Relaxed structures: P4/mmm BaNb4O6(001) on P-6m2 WC(11-20)

5 cells of BaNb4O6(001) on 6 of WC(11-20), with [110] along [1-101]; the film is strained by +0.6% and −2.7% in the plane and +0.9% along its normal. The learned potential PET-MAD placed the film on the substrate, for up to three pairs of terminations. DFT then relaxed up to 6 Å on each side of the interface, with the rest of the substrate held and the rest of the film rigid, and the same atoms of each slab alone.

The interface (10 Ba, 48 C, 40 Nb, 60 O and 48 W atoms), relaxed in r2SCAN+rVV10:
206
Lattice="2.8329 5.0315 0 -14.1644 5.0315 0 0 0 40.32" pbc="T T F"
C -1.415 0.961 6.821
W -5.666 2.423 6.788
W -2.833 2.423 6.788
W 0 2.423 6.788
C -12.747 5.992 6.821
C -9.914 5.992 6.821
C -7.081 5.992 6.821
C -4.248 5.992 6.821
C -1.416 5.992 6.821
W -11.332 7.454 6.788
W -8.499 7.454 6.788
W -5.666 7.454 6.788
W 0.001 0.006 8.085
C -7.083 3.365 8.117
C -4.25 3.365 8.117
C -1.417 3.365 8.117
C 1.415 3.365 8.117
W -11.331 5.037 8.085
W -8.498 5.037 8.085
W -5.665 5.037 8.085
W -2.832 5.037 8.085
W 0.001 5.037 8.085
C -9.916 8.396 8.117
C -7.083 8.396 8.117
C -1.418 0.836 9.586
W -5.666 2.526 9.586
W -2.833 2.526 9.586
W 0 2.526 9.586
C -12.75 5.867 9.586
C -9.917 5.867 9.586
C -7.084 5.867 9.586
C -4.251 5.867 9.586
C -1.418 5.867 9.586
W -11.332 7.557 9.586
W -8.499 7.557 9.586
W -5.666 7.557 9.586
W 0.001 0 11.031
C -7.084 3.351 11.035
C -4.252 3.351 11.035
C -1.419 3.351 11.035
C 1.414 3.351 11.035
W -11.33 5.031 11.031
W -8.498 5.031 11.031
W -5.665 5.031 11.031
W -2.832 5.031 11.031
W 0.001 5.031 11.031
C -9.917 8.382 11.035
C -7.084 8.382 11.035
C -1.413 0.839 12.467
W -5.672 2.522 12.495
W -2.835 2.515 12.481
W 0.003 2.509 12.483
C -12.744 5.869 12.475
C -9.907 5.871 12.487
C -7.082 5.876 12.496
C -4.258 5.881 12.484
C -1.421 5.878 12.466
W -11.327 7.543 12.492
W -8.496 7.548 12.498
W -5.67 7.555 12.509
C -1.413 3.346 13.914
C 1.424 3.335 13.937
C -4.259 3.362 13.934
W -11.332 5.033 13.931
W -2.837 5.039 13.901
W 0.008 5.021 13.886
C -9.908 8.383 13.949
W -11.324 10.048 13.921
C -7.097 3.366 13.973
W -8.504 5.041 13.959
W -5.67 5.047 13.959
C -7.08 8.39 13.972
C -1.394 5.906 15.329
C -1.385 0.805 15.358
W -5.662 2.55 15.414
W -2.819 2.505 15.392
W 0.009 2.481 15.393
C -12.757 5.841 15.374
C -9.935 5.869 15.437
C -4.267 5.898 15.413
W -11.34 7.551 15.426
W -8.508 7.578 15.437
C -7.079 5.869 15.473
W -5.668 7.578 15.476
W -0.018 4.918 16.642
C -1.419 3.429 16.653
C -4.22 3.488 16.651
W -2.756 4.966 16.662
C -9.902 8.527 16.744
W -0.05 0.031 16.843
C 1.456 3.367 16.774
C -7.121 3.454 16.834
W -11.405 5.043 16.83
C -7.167 8.532 16.797
W -5.581 4.949 16.87
W -8.502 5.085 16.871
Nb -12.626 7.046 18.454
Nb -8.625 7.779 18.525
O -0.308 1.1 18.925
O -8.231 5.639 18.874
Nb -7.514 3.522 18.963
O -11.759 4.826 18.972
Nb 0.389 5.868 19.008
O -5.626 4.429 19.063
O -10.607 7.325 19.053
O -3.011 2.755 19.229
O 0.813 3.84 19.2
Nb -3.58 4.694 19.154
O -4.038 6.71 19.24
O -6.645 8.038 19.224
O -1.627 5.318 19.291
O -11.167 9.281 21.025
Nb -0.375 1.226 21.123
Nb -12.021 4.75 21.058
O -10.051 5.237 21.081
Nb -8.089 5.701 21.095
Nb -10.602 7.266 21.053
O -0.98 3.225 21.202
Nb 1.006 3.769 21.18
Nb -5.546 4.228 21.206
O -6.111 6.233 21.2
Nb -6.694 8.244 21.205
O -4.961 2.23 21.269
Nb -2.959 2.718 21.292
Nb -1.544 5.24 21.286
Nb -4.123 6.767 21.288
O -0.388 1.193 23.246
Nb -7.534 3.747 23.209
O -12.026 4.747 23.214
Nb -3.538 4.744 23.244
O -8.114 5.746 23.219
Nb 0.454 5.736 23.223
Nb -12.577 6.752 23.157
O -10.614 7.259 23.235
Nb -8.657 7.774 23.159
O 1.026 3.726 23.317
O -5.542 4.262 23.305
O -6.677 8.257 23.337
O -2.955 2.725 23.381
O -1.544 5.245 23.397
O -4.12 6.76 23.384
Ba -4.952 2.225 25.313
Ba -0.986 3.232 25.313
O -7.503 3.735 25.313
O -3.537 4.741 25.313
Ba -10.052 5.244 25.313
O 0.429 5.748 25.313
Ba -6.085 6.251 25.313
O -12.602 6.754 25.313
O -8.636 7.76 25.313
Ba -11.185 9.27 25.313
O -0.42 1.22 27.325
O -2.969 2.73 27.33
O 0.997 3.736 27.33
O -5.519 4.239 27.325
O -12.034 4.742 27.33
O -1.553 5.245 27.325
O -8.068 5.749 27.33
O -4.102 6.755 27.33
O -10.619 7.258 27.325
O -6.653 8.264 27.325
Nb -7.502 3.735 27.409
Nb -3.536 4.742 27.409
Nb 0.43 5.748 27.409
Nb -12.602 6.754 27.409
Nb -8.636 7.761 27.409
Nb -0.417 1.22 29.442
Nb -2.968 2.724 29.441
Nb 0.998 3.731 29.441
Nb -5.516 4.239 29.442
Nb -12.033 4.737 29.441
Nb -1.55 5.245 29.442
Nb -8.067 5.743 29.441
Nb -4.101 6.75 29.441
Nb -10.615 7.258 29.442
Nb -6.649 8.264 29.442
O -4.955 2.225 29.47
O -0.989 3.231 29.47
O -10.054 5.244 29.47
O -6.088 6.25 29.47
O -11.187 9.269 29.47
Nb -7.503 3.738 31.497
Nb -3.537 4.744 31.497
Nb 0.429 5.751 31.497
Nb -12.602 6.757 31.497
Nb -8.636 7.763 31.497
O -0.422 1.223 31.584
O -2.97 2.731 31.581
O 0.996 3.737 31.581
O -5.521 4.242 31.584
O -12.035 4.744 31.581
O -1.555 5.248 31.584
O -8.069 5.75 31.581
O -4.103 6.756 31.581
O -10.62 7.26 31.584
O -6.654 8.267 31.584
Ba -4.95 2.23 33.459
Ba -0.984 3.236 33.459
Ba -10.049 5.249 33.459
Ba -6.083 6.255 33.459
Ba -11.182 9.274 33.459
O -7.51 3.739 33.554
O -3.544 4.745 33.554
O 0.422 5.751 33.554
O -12.609 6.758 33.554
O -8.643 7.764 33.554

The strained slab of P4/mmm BaNb4O6(001) alone (10 Ba, 40 Nb and 60 O atoms), relaxed in r2SCAN+rVV10:
110
Lattice="2.8329 5.0315 0 -14.1644 5.0315 0 0 0 28" pbc="T T F"
O -0.359 1.181 6.785
O -2.908 2.69 6.798
O 1.057 3.696 6.798
O -5.458 4.2 6.784
O -11.973 4.703 6.798
O -1.492 5.206 6.785
O -8.008 5.709 6.798
O -4.041 6.715 6.798
O -10.557 7.219 6.784
O -6.591 8.225 6.785
Nb -7.441 3.696 6.893
Nb -3.475 4.703 6.893
Nb 0.491 5.709 6.893
Nb -12.54 6.715 6.893
Nb -8.574 7.722 6.893
Nb -0.36 1.181 8.851
O -4.891 2.187 8.921
Nb -2.908 2.69 8.853
O -0.925 3.193 8.921
Nb 1.057 3.698 8.853
Nb -5.459 4.199 8.852
Nb -11.974 4.703 8.853
O -9.991 5.206 8.921
Nb -1.491 5.206 8.852
Nb -8.008 5.709 8.853
O -6.025 6.212 8.921
Nb -4.042 6.716 8.853
Nb -10.557 7.218 8.852
Nb -6.591 8.225 8.851
O -11.124 9.231 8.921
Nb -7.441 3.696 10.924
Nb -3.475 4.703 10.924
Nb 0.491 5.709 10.923
Nb -12.54 6.715 10.924
Nb -8.574 7.722 10.924
O -0.359 1.181 10.994
O -2.908 2.69 11
O 1.058 3.696 11
O -5.458 4.2 10.995
O -11.974 4.703 11
O -1.492 5.206 10.994
O -8.008 5.709 11
O -4.042 6.715 11
O -10.557 7.219 10.995
O -6.591 8.225 10.994
Ba -4.891 2.187 12.997
Ba -0.925 3.193 12.997
O -7.442 3.696 12.997
O -3.476 4.702 12.997
Ba -9.991 5.206 12.997
O 0.49 5.709 12.997
Ba -6.025 6.212 12.997
O -12.541 6.715 12.997
O -8.575 7.721 12.997
Ba -11.124 9.231 12.997
O -0.359 1.181 15.009
O -2.908 2.691 15.014
O 1.058 3.697 15.014
O -5.458 4.2 15.009
O -11.973 4.704 15.014
O -1.492 5.206 15.009
O -8.007 5.71 15.014
O -4.041 6.716 15.014
O -10.558 7.219 15.009
O -6.592 8.225 15.009
Nb -7.441 3.697 15.094
Nb -3.475 4.703 15.094
Nb 0.491 5.709 15.094
Nb -12.541 6.715 15.094
Nb -8.575 7.722 15.094
Nb -0.356 1.181 17.127
Nb -2.907 2.686 17.126
Nb 1.059 3.692 17.126
Nb -5.455 4.2 17.127
Nb -11.972 4.698 17.126
Nb -1.489 5.206 17.127
Nb -8.006 5.704 17.126
Nb -4.04 6.711 17.126
Nb -10.554 7.219 17.127
Nb -6.588 8.225 17.127
O -4.894 2.186 17.155
O -0.928 3.192 17.155
O -9.993 5.205 17.155
O -6.027 6.211 17.155
O -11.126 9.23 17.155
Nb -7.442 3.699 19.181
Nb -3.476 4.706 19.181
Nb 0.49 5.712 19.181
Nb -12.541 6.718 19.181
Nb -8.575 7.724 19.181
O -0.361 1.184 19.268
O -2.909 2.692 19.266
O 1.057 3.699 19.266
O -5.46 4.203 19.268
O -11.975 4.705 19.266
O -1.494 5.209 19.268
O -8.008 5.711 19.266
O -4.043 6.718 19.266
O -10.559 7.222 19.268
O -6.593 8.228 19.268
Ba -4.889 2.191 21.144
Ba -0.923 3.197 21.144
Ba -9.988 5.21 21.144
Ba -6.022 6.216 21.144
Ba -11.121 9.235 21.144
O -7.449 3.7 21.238
O -3.483 4.706 21.238
O 0.483 5.713 21.238
O -12.548 6.719 21.238
O -8.582 7.725 21.238

The interface (10 Ba, 48 C, 40 Nb, 60 O and 48 W atoms), relaxed in r2SCAN+rVV10:
206
Lattice="2.8329 5.0315 0 -14.1644 5.0315 0 0 0 40.96" pbc="T T F"
C -1.415 0.961 6.709
W -5.666 2.423 6.676
W -2.833 2.423 6.676
W 0 2.423 6.676
C -12.747 5.992 6.709
C -9.914 5.992 6.709
C -7.081 5.992 6.709
C -4.248 5.992 6.709
C -1.416 5.992 6.709
W -11.332 7.454 6.676
W -8.499 7.454 6.676
W -5.666 7.454 6.676
W 0.001 0.006 7.973
C -7.083 3.365 8.004
C -4.25 3.365 8.004
C -1.417 3.365 8.004
C 1.415 3.365 8.004
W -11.331 5.037 7.973
W -8.498 5.037 7.973
W -5.665 5.037 7.973
W -2.832 5.037 7.973
W 0.001 5.037 7.973
C -9.916 8.396 8.004
C -7.083 8.396 8.004
C -1.418 0.836 9.474
W -5.666 2.526 9.474
W -2.833 2.526 9.474
W 0 2.526 9.474
C -12.75 5.867 9.474
C -9.917 5.867 9.474
C -7.084 5.867 9.474
C -4.251 5.867 9.474
C -1.418 5.867 9.474
W -11.332 7.557 9.474
W -8.499 7.557 9.474
W -5.666 7.557 9.474
W 0.001 0 10.918
C -7.084 3.351 10.923
C -4.252 3.351 10.923
C -1.419 3.351 10.923
C 1.414 3.351 10.923
W -11.33 5.031 10.918
W -8.498 5.031 10.918
W -5.665 5.031 10.918
W -2.832 5.031 10.918
W 0.001 5.031 10.918
C -9.917 8.382 10.923
C -7.084 8.382 10.923
C -1.416 0.837 12.369
W -5.666 2.516 12.379
W -2.833 2.513 12.379
W 0 2.511 12.381
C -12.749 5.87 12.368
C -9.915 5.872 12.367
C -7.082 5.873 12.367
C -4.249 5.873 12.366
C -1.416 5.871 12.366
W -11.333 7.544 12.381
W -8.499 7.547 12.38
W -5.666 7.548 12.379
C -1.416 3.347 13.826
C 1.415 3.344 13.831
C -7.082 3.357 13.825
C -4.249 3.355 13.824
W -11.334 5.032 13.815
W -8.498 5.038 13.818
W -5.667 5.04 13.817
W -2.832 5.035 13.812
W 0.001 5.029 13.816
W 2.832 5.029 13.821
C -9.918 8.379 13.829
C -7.081 8.385 13.827
C -1.414 0.84 15.288
W -5.665 2.524 15.298
W -2.836 2.509 15.296
W -0.003 2.504 15.308
C -12.759 5.878 15.275
C -9.914 5.888 15.267
C -7.082 5.892 15.273
C -4.252 5.905 15.268
C -1.408 5.889 15.27
W -11.334 7.539 15.311
W -8.496 7.542 15.307
W -5.665 7.559 15.298
C -7.081 3.505 16.594
C -4.252 3.502 16.579
C -1.431 3.475 16.591
C 1.416 3.465 16.616
W -0.003 4.934 16.634
W -11.344 4.951 16.611
W -8.503 4.97 16.634
W -5.659 4.975 16.631
W -2.828 4.952 16.6
C -9.902 8.498 16.622
C -7.084 8.517 16.622
W -11.336 9.973 16.656
Ba -12.247 7.184 19.518
Ba -7.944 7.734 19.52
Ba -1.945 1.027 19.913
Ba -6.868 3.776 19.871
Ba -2.974 4.898 19.99
O -9.339 5.37 19.992
O -5.546 6.451 20.049
O -10.823 9.479 19.99
O -4.402 2.414 20.092
O -0.428 3.404 20.062
O -11.493 4.917 21.948
Nb -9.525 5.416 21.889
O -10.069 7.439 21.935
Nb -10.62 9.454 21.878
O 0.135 1.398 21.978
Nb -4.411 2.405 22.046
O -2.421 2.919 22.005
O -8.947 3.408 21.979
Nb -0.418 3.409 22.026
O 1.55 3.933 21.999
O -4.984 4.416 21.995
O -1.002 5.427 21.999
O -7.531 5.914 21.991
Nb -5.561 6.431 22.006
O -3.56 6.919 22
O -1.849 0.892 24.098
Nb 0.133 1.4 24.105
Nb -2.411 2.907 24.116
Nb -8.95 3.412 24.102
O -6.966 3.917 24.097
Nb 1.562 3.912 24.1
Nb -4.982 4.424 24.115
Nb -11.486 4.92 24.116
O -2.991 4.92 24.107
Nb -1.001 5.418 24.117
Nb -7.544 5.927 24.096
O -12.049 6.929 24.078
Nb -3.571 6.933 24.116
Nb -10.072 7.431 24.085
O -8.097 7.942 24.076
Nb -4.407 2.404 26.141
Nb -0.441 3.411 26.141
Nb -9.506 5.423 26.141
Nb -5.54 6.43 26.141
Nb -10.639 9.448 26.141
O 0.122 1.398 26.22
O -2.423 2.908 26.225
O -8.943 3.411 26.22
O 1.543 3.914 26.225
O -4.977 4.417 26.22
O -11.488 4.92 26.225
O -1.011 5.423 26.22
O -7.522 5.927 26.225
O -3.556 6.933 26.225
O -10.076 7.436 26.22
Ba -1.857 0.894 28.237
O -4.407 2.404 28.236
O -0.441 3.41 28.236
Ba -6.956 3.913 28.237
Ba -2.99 4.919 28.237
O -9.507 5.423 28.236
O -5.54 6.429 28.236
Ba -12.055 6.932 28.237
Ba -8.089 7.938 28.237
O -10.64 9.448 28.236
O 0.126 1.398 30.237
O -2.422 2.904 30.237
O -8.939 3.411 30.237
O 1.544 3.91 30.237
O -4.973 4.417 30.237
O -11.487 4.917 30.237
O -1.007 5.423 30.237
O -7.521 5.923 30.237
O -3.555 6.929 30.237
O -10.073 7.436 30.237
Nb -4.405 2.405 30.298
Nb -0.439 3.411 30.298
Nb -9.505 5.423 30.298
Nb -5.539 6.43 30.298
Nb -10.638 9.448 30.298
O -1.855 0.893 32.283
O -6.954 3.912 32.283
O -2.988 4.918 32.283
O -12.053 6.931 32.283
O -8.087 7.937 32.283
Nb 0.132 1.387 32.404
Nb -2.422 2.906 32.397
Nb -8.933 3.399 32.404
Nb 1.544 3.912 32.397
Nb -4.967 4.406 32.404
Nb -11.487 4.919 32.397
Nb -1.001 5.412 32.404
Nb -7.521 5.925 32.397
Nb -3.555 6.931 32.397
Nb -10.066 7.425 32.404
Nb -4.404 2.41 34.347
Nb -0.438 3.417 34.347
Nb -9.503 5.429 34.347
Nb -5.537 6.436 34.347
Nb -10.636 9.454 34.347
O 0.127 1.399 34.459
O -2.424 2.907 34.472
O -8.938 3.412 34.459
O 1.542 3.913 34.472
O -4.972 4.418 34.459
O -11.489 4.919 34.472
O -1.006 5.424 34.459
O -7.523 5.926 34.472
O -3.557 6.932 34.472
O -10.071 7.437 34.459

The strained slab of P4/mmm BaNb4O6(001) alone (10 Ba, 40 Nb and 60 O atoms), relaxed in r2SCAN+rVV10:
110
Lattice="2.8329 5.0315 0 -14.1644 5.0315 0 0 0 28" pbc="T T F"
O -4.411 2.409 6.758
O -0.445 3.415 6.758
O -9.51 5.428 6.758
O -5.544 6.434 6.758
O -10.643 9.453 6.758
Ba -1.86 0.9 6.875
Ba -6.959 3.919 6.875
Ba -2.993 4.925 6.875
Ba -12.058 6.937 6.875
Ba -8.092 7.944 6.875
O 0.123 1.403 8.741
O -2.427 2.912 8.742
O -8.943 3.415 8.741
O 1.539 3.918 8.742
O -4.976 4.421 8.741
O -11.492 4.924 8.742
O -1.01 5.428 8.741
O -7.526 5.931 8.742
O -3.56 6.937 8.742
O -10.076 7.44 8.741
Nb -4.41 2.409 8.82
Nb -0.444 3.415 8.82
Nb -9.509 5.428 8.82
Nb -5.543 6.434 8.82
Nb -10.642 9.453 8.82
O -1.859 0.9 10.879
Nb 0.123 1.405 10.878
Nb -2.428 2.912 10.876
Nb -8.943 3.418 10.878
O -6.958 3.919 10.879
Nb 1.538 3.919 10.876
Nb -4.977 4.424 10.878
Nb -11.493 4.925 10.876
O -2.992 4.925 10.879
Nb -1.011 5.43 10.878
Nb -7.527 5.931 10.876
O -12.058 6.938 10.879
Nb -3.561 6.938 10.876
Nb -10.076 7.443 10.878
O -8.092 7.944 10.879
Nb -4.409 2.409 12.907
Nb -0.443 3.415 12.907
Nb -9.508 5.428 12.907
Nb -5.542 6.434 12.907
Nb -10.641 9.453 12.907
O 0.12 1.403 12.987
O -2.425 2.912 12.991
O -8.945 3.415 12.987
O 1.54 3.919 12.991
O -4.979 4.421 12.987
O -11.491 4.925 12.991
O -1.013 5.428 12.987
O -7.525 5.931 12.991
O -3.559 6.938 12.991
O -10.078 7.44 12.987
Ba -1.859 0.899 15.003
O -4.41 2.408 15.003
O -0.444 3.415 15.003
Ba -6.958 3.918 15.003
Ba -2.992 4.924 15.003
O -9.509 5.427 15.003
O -5.543 6.434 15.003
Ba -12.058 6.936 15.003
Ba -8.092 7.943 15.003
O -10.642 9.452 15.003
O 0.123 1.403 17.004
O -2.425 2.909 17.003
O -8.942 3.415 17.004
O 1.541 3.915 17.003
O -4.976 4.422 17.004
O -11.49 4.921 17.003
O -1.01 5.428 17.004
O -7.524 5.927 17.003
O -3.558 6.934 17.003
O -10.075 7.441 17.004
Nb -4.408 2.409 17.065
Nb -0.442 3.415 17.065
Nb -9.507 5.428 17.065
Nb -5.541 6.434 17.065
Nb -10.64 9.453 17.065
O -1.858 0.897 19.049
O -6.957 3.916 19.049
O -2.991 4.923 19.049
O -12.056 6.935 19.049
O -8.09 7.941 19.049
Nb 0.129 1.391 19.17
Nb -2.425 2.911 19.164
Nb -8.936 3.404 19.17
Nb 1.541 3.917 19.164
Nb -4.97 4.41 19.17
Nb -11.49 4.923 19.164
Nb -1.004 5.416 19.17
Nb -7.524 5.929 19.164
Nb -3.558 6.936 19.164
Nb -10.069 7.429 19.17
Nb -4.406 2.415 21.113
Nb -0.44 3.421 21.113
Nb -9.506 5.434 21.113
Nb -5.54 6.44 21.113
Nb -10.639 9.459 21.113
O 0.124 1.404 21.226
O -2.426 2.911 21.239
O -8.941 3.416 21.226
O 1.54 3.917 21.239
O -4.975 4.423 21.226
O -11.491 4.924 21.239
O -1.009 5.429 21.226
O -7.525 5.93 21.239
O -3.559 6.936 21.239
O -10.074 7.441 21.226
